Relaxed crystal structures

CrN (P63mc), relaxed in PBE:
{"group": "P6_3mc", "cell": {"a": 5.445, "c": 5.107}, "sites": [["Cr", "2a", 0, 0, 0.25], ["Cr", "6c", 0.4864, 0.5136, 0.2388], ["N", "2b", "1/3", "2/3", 0.5065], ["N", "6c", 0.1665, 0.8335, 0.9886]]}

CrN (P63mc), no spin, relaxed in PBE:
{"group": "P6_3mc", "cell": {"a": 5.427, "c": 5.113}, "sites": [["Cr", "2a", 0, 0, 0.25], ["Cr", "6c", 0.4866, 0.5134, 0.237], ["N", "2b", "1/3", "2/3", 0.5046], ["N", "6c", 0.1665, 0.8335, 0.9868]]}

MnCr3N4 (P-6m2), relaxed in PBE:
{"group": "P-6m2", "cell": {"a": 5.364, "c": 2.583}, "sites": [["Mn", "1a", 0, 0, 0], ["Cr", "3j", 0.4995, 0.5005, 0], ["N", "1f", "2/3", "1/3", 0.5], ["N", "3k", 0.1685, 0.8315, 0.5]]}

MnCr3N4 (P-6m2), no spin, relaxed in PBE:
{"group": "P-6m2", "cell": {"a": 5.353, "c": 2.582}, "sites": [["Mn", "1a", 0, 0, 0], ["Cr", "3j", 0.4996, 0.5004, 0], ["N", "1f", "2/3", "1/3", 0.5], ["N", "3k", 0.1681, 0.8319, 0.5]]}

FeN2 (Pnnm), relaxed in PBE:
{"group": "Pnnm", "cell": {"a": 3.855, "b": 4.617, "c": 2.578}, "sites": [["Fe", "2a", 0, 0, 0], ["N", "4g", 0.1293, 0.4053, 0]]}

Cr3VN4 (P-6m2), relaxed in PBE:
{"group": "P-6m2", "cell": {"a": 5.384, "c": 2.607}, "sites": [["V", "1a", 0, 0, 0], ["Cr", "3j", 0.5007, 0.4993, 0], ["N", "1f", "2/3", "1/3", 0.5], ["N", "3k", 0.1678, 0.8322, 0.5]]}

MoN2 (P63/mmc), relaxed in PBE:
{"group": "P6_3/mmc", "cell": {"a": 2.923, "c": 7.751}, "sites": [["Mo", "2c", "1/3", "2/3", 0.25], ["N", "4e", 0, 0, 0.0892]]}
